Relaxed structures: Cmcm LaRh(010) on Fm-3m TiC(100)

5 cells of LaRh(010) on 9 of TiC(100), with [10-2] along [011]; the film is strained by +3.5% and +0.1% in the plane and −2.7% along its normal. The learned potential PET-MAD placed the film on the substrate, for up to three pairs of terminations. DFT then relaxed up to 6 Å on each side of the interface, with the rest of the substrate held and the rest of the film rigid, and the same atoms of each slab alone.

The interface (54 C, 20 La, 20 Rh and 54 Ti atoms), relaxed in r2SCAN+rVV10:
148
Lattice="9.1767 0 0 0 9.1767 0 0 0 35.84" pbc="T T F"
C -0.001 0 6.992
C 3.058 0 6.992
C 6.117 0 6.992
C -0.001 3.059 6.992
C 3.058 3.059 6.992
C 6.117 3.059 6.992
C -0.001 6.118 6.992
C 3.058 6.118 6.992
C 6.117 6.118 6.992
Ti 1.528 1.53 7.093
Ti 4.587 1.53 7.093
Ti 7.646 1.53 7.093
Ti 1.528 4.589 7.093
Ti 4.587 4.589 7.093
Ti 7.646 4.589 7.093
Ti 1.528 7.648 7.093
Ti 4.587 7.648 7.093
Ti 7.646 7.648 7.093
Ti 3.058 0.002 9.182
Ti 6.117 0.002 9.182
Ti 9.176 0.002 9.182
C 1.528 1.529 9.165
C 4.587 1.529 9.165
C 7.645 1.529 9.165
Ti 3.058 3.061 9.182
Ti 6.117 3.061 9.182
Ti 9.176 3.061 9.182
C 1.528 4.588 9.165
C 4.587 4.588 9.165
C 7.645 4.588 9.165
Ti 3.058 6.12 9.182
Ti 6.117 6.12 9.182
Ti 9.176 6.12 9.182
C 1.528 7.647 9.165
C 4.587 7.647 9.165
C 7.645 7.647 9.165
C 0 -0.001 11.319
C 3.058 -0.001 11.319
C 6.117 -0.001 11.319
Ti 1.528 1.532 11.326
Ti 4.587 1.532 11.326
Ti 7.646 1.532 11.326
C 0 3.058 11.319
C 3.058 3.058 11.319
C 6.117 3.058 11.319
Ti 1.528 4.591 11.326
Ti 4.587 4.591 11.326
Ti 7.646 4.591 11.326
C 0 6.117 11.319
C 3.058 6.117 11.319
C 6.117 6.117 11.319
Ti 1.528 7.65 11.326
Ti 4.587 7.65 11.326
Ti 7.646 7.65 11.326
Ti 3.057 0 13.477
Ti 6.117 0.002 13.476
C 1.529 1.53 13.496
C 4.588 1.534 13.491
C 7.647 1.53 13.496
Ti -0.001 3.059 13.479
Ti 3.063 3.06 13.475
Ti 6.112 3.059 13.475
C 1.528 4.589 13.496
C 4.587 4.586 13.491
C 7.647 4.589 13.497
Ti 0 6.122 13.475
Ti 3.058 6.117 13.476
Ti 6.118 6.119 13.477
C 1.525 7.648 13.493
C 4.588 7.648 13.484
C 7.65 7.648 13.493
Ti 9.175 9.174 13.475
C 3.057 0 15.643
C 6.118 0 15.644
Ti 1.524 1.535 15.617
Ti 4.588 1.528 15.63
Ti 7.652 1.537 15.616
Ti 1.523 4.582 15.616
Ti 4.588 4.591 15.63
Ti 7.652 4.583 15.617
C 3.057 6.119 15.644
C 6.118 6.119 15.643
Ti 1.529 7.646 15.631
Ti 4.588 7.648 15.597
Ti 7.647 7.649 15.631
C -0.001 0.007 15.666
C -0.001 3.059 15.687
C 3.052 3.06 15.662
C 6.123 3.059 15.662
C 0 6.112 15.666
Ti 9.174 0.013 17.718
Ti 3.051 3.059 17.715
Ti 6.124 3.059 17.715
Ti 0.002 6.105 17.717
Ti 3.069 6.132 17.691
Ti 6.107 6.136 17.69
Ti 3.069 9.159 17.691
Ti 6.106 9.163 17.69
C 4.591 1.523 17.827
Ti -0.001 3.059 17.809
C 4.585 4.596 17.827
C 1.535 7.646 17.846
C 4.588 7.648 17.822
C 7.64 7.649 17.845
C 1.538 1.522 17.882
C 7.641 1.525 17.884
C 1.534 4.593 17.884
C 7.638 4.597 17.881
Rh 4.565 1.621 19.863
Rh 4.61 4.496 19.862
Rh 1.391 7.634 19.903
Rh 7.786 7.66 19.902
La 1.92 1.173 20.435
La 7.258 4.946 20.436
La 4.588 7.646 20.381
La 7.263 1.185 20.456
La 1.913 4.931 20.456
Rh 9.175 3.056 21.338
Rh -0.001 7.64 22.382
Rh 4.024 0.326 22.639
Rh 5.162 5.781 22.641
Rh 7.365 2.193 23.227
La 4.592 3.054 23.162
Rh 1.82 3.907 23.224
La 2.744 6.778 23.442
La 6.444 8.502 23.438
La 0.874 1.091 23.621
La 8.311 5.012 23.62
La 3.675 0.297 25.974
La 7.346 2.132 25.974
La 1.84 3.967 25.974
La 5.511 5.803 25.974
La 0.005 7.638 25.974
Rh 0.926 1.217 26.495
Rh 4.597 3.053 26.495
Rh 8.268 4.888 26.495
Rh 2.762 6.723 26.495
Rh 6.432 8.559 26.495
Rh 8.277 0.275 28.447
Rh 2.771 2.11 28.447
Rh 6.442 3.945 28.447
Rh 0.936 5.781 28.447
Rh 4.606 7.616 28.447
La 5.516 1.2 29.024
La 0.01 3.035 29.024
La 3.681 4.87 29.024
La 7.351 6.706 29.024
La 1.845 8.541 29.024

The strained slab of Cmcm LaRh(010) alone (20 La and 20 Rh atoms), relaxed in r2SCAN+rVV10:
40
Lattice="9.1767 0 0 0 9.1767 0 0 0 21.6" pbc="T T F"
La 8.205 0.206 6.433
La 2.847 2.226 6.439
La 6.527 3.876 6.406
La 4.602 7.683 6.398
La 0.935 5.836 6.461
Rh 5.568 1.142 7.082
Rh 9.058 3.242 7.052
Rh 3.798 4.593 7.079
Rh 7.256 6.936 7.073
Rh 1.946 8.316 7.061
Rh 5.513 5.797 8.939
Rh 3.652 0.307 8.961
Rh 7.376 2.114 8.996
Rh 1.817 3.952 8.971
Rh 0.011 7.639 8.998
La 0.929 1.211 9.543
La 4.616 3.023 9.584
La 8.244 4.916 9.578
La 2.79 6.681 9.567
La 6.418 8.569 9.595
La 3.679 0.295 12.005
La 7.349 2.13 12.005
La 1.843 3.966 12.005
La 5.514 5.801 12.005
La 0.008 7.636 12.005
Rh 0.93 1.215 12.527
Rh 4.6 3.051 12.527
Rh 8.271 4.886 12.527
Rh 2.765 6.721 12.527
Rh 6.436 8.557 12.527
Rh 8.28 0.273 14.479
Rh 2.774 2.108 14.479
Rh 6.445 3.943 14.479
Rh 0.939 5.779 14.479
Rh 4.609 7.614 14.479
La 5.519 1.198 15.056
La 0.013 3.033 15.056
La 3.684 4.869 15.056
La 7.355 6.704 15.056
La 1.849 8.539 15.056
